Relaxed surfaces of LaCuGe2 (Cmcm)

Miller indices refer to the conventional cell with roughly a = 4.4 Å, b = 17.3 Å, c = 4.2 Å. A slab's termination, or an adsorbate's site, needn't be the most stable one. Unless it was free, the lattice is the bulk crystal's, which may come from another functional.

A (131) slab (8 Cu, 16 Ge and 8 La atoms), relaxed in r2SCAN:
32
Lattice="6.1168 0 0 1.3697 9.7511 0 0 0 25.2772" pbc="T T F"
Cu 5.427 4.237 8.279
Ge 7.023 8.307 8.292
Ge 1.097 2.552 8.544
Ge 3.688 2.564 8.52
La 2.309 5.533 8.515
Ge 5.281 6.611 8.661
La 3.796 9.425 8.781
Cu 5.466 0.838 9.114
Cu 2.418 2.985 10.666
Ge 3.981 7.049 10.965
Ge 0.803 1.237 11.214
Ge 4.134 1.279 11.237
La 5.463 4.169 11.168
La 6.957 8.105 11.447
Ge 2.358 5.206 11.582
Cu 3.907 9.298 11.934
Cu 5.587 1.582 13.344
Ge 1.02 5.673 13.695
La 2.538 2.775 13.83
Ge 5.36 9.6 14.04
La 4.031 6.711 14.109
Ge 2.574 9.642 14.063
Ge 5.513 3.83 14.312
Cu 7.076 7.894 14.612
Cu 2.659 0.29 16.163
La 5.698 1.454 16.497
Ge 4.213 4.268 16.617
Ge 2.28 8.327 16.733
La 1.068 5.346 16.762
Ge 5.807 8.315 16.757
Ge 2.471 2.572 16.985
Cu 4.068 6.643 16.999

A (001) slab (6 Cu, 12 Ge and 6 La atoms), relaxed in r2SCAN:
24
Lattice="4.3998 0 0 2.1999 8.606 0 0 0 26.2635" pbc="T T F"
Ge 2.2 4.301 7.821
Ge 4.4 8.056 7.816
La 4.4 1.886 7.918
Cu 4.4 5.608 7.946
Ge 4.4 4.257 9.921
La 2.2 6.814 9.892
Ge 2.2 0.673 9.962
Cu 2.2 3.081 10.017
Cu 4.4 5.533 12
La 4.4 1.825 12.1
Ge 2.2 4.344 12.133
Ge 4.4 7.924 12.082
Ge 4.4 4.262 14.13
Ge 2.2 0.682 14.181
La 2.2 6.781 14.164
Cu 2.2 3.073 14.264
Cu 4.4 5.525 16.246
Ge 2.2 4.349 16.343
Ge 4.4 7.933 16.302
La 4.4 1.792 16.371
Cu 2.2 2.998 18.318
La 2.2 6.72 18.345
Ge 2.2 0.55 18.448
Ge 4.4 4.305 18.442

A (110) slab (6 Cu, 12 Ge and 6 La atoms), relaxed in r2SCAN:
24
Lattice="4.2494 0 0 0 8.8827 0 0 0 27.5224" pbc="T T F"
La 1.062 6.995 8.106
Ge 3.187 4.743 8.343
Cu 1.062 3.616 8.79
Ge 1.062 1.202 8.962
Ge 3.187 8.842 9.805
Cu 3.187 6.475 10.298
Ge 1.062 5.244 10.606
La 3.187 2.86 11.113
La 1.062 8.238 12.121
Ge 3.187 5.829 12.722
Cu 1.062 4.605 12.99
Ge 1.062 2.266 13.484
Ge 3.187 1.003 14.039
Cu 3.187 7.546 14.532
Ge 1.062 6.323 14.8
La 3.187 3.913 15.402
La 1.062 0.409 16.41
Ge 3.187 6.908 16.916
Cu 1.062 5.677 17.224
Ge 1.062 3.31 17.718
Ge 3.187 2.067 18.561
Cu 3.187 8.536 18.733
Ge 1.062 7.409 19.18
La 3.187 5.157 19.416

A (111) slab (8 Cu, 16 Ge and 8 La atoms), relaxed in r2SCAN:
32
Lattice="6.1168 0 0 -1.5824 8.7407 0 0 0 27.249" pbc="T T F"
La 2.344 6.486 8.232
Cu -0.721 5.214 8.365
Ge -0.575 7.574 8.355
Ge 3.643 3.715 9.039
Ge 1.101 3.736 9.063
Ge 3.861 8.725 9.786
La 2.391 1.046 10.14
Cu 5.47 2.376 10.147
Cu 2.426 4.759 10.989
La -0.628 6.011 11.188
Ge 2.509 7.125 11.328
Ge 4.117 3.29 12.049
Ge 0.824 3.265 12.053
Ge 0.915 8.24 12.937
La 5.581 0.615 13.123
Cu 2.537 1.899 13.278
Cu -0.529 4.17 13.971
La 2.544 5.454 14.126
Ge -0.49 6.569 14.313
Ge 1.184 2.804 15.196
Ge 4.007 2.778 15.2
Ge 4.034 7.684 15.921
La 2.636 0.057 16.061
Cu 5.699 1.309 16.26
Cu 2.655 3.692 17.102
La -0.383 5.023 17.109
Ge 2.681 6.084 17.463
Ge 0.907 2.333 18.186
Ge 4.481 2.354 18.21
Cu 2.729 0.854 18.884
Ge 1 7.236 18.894
La 4.198 8.323 19.017
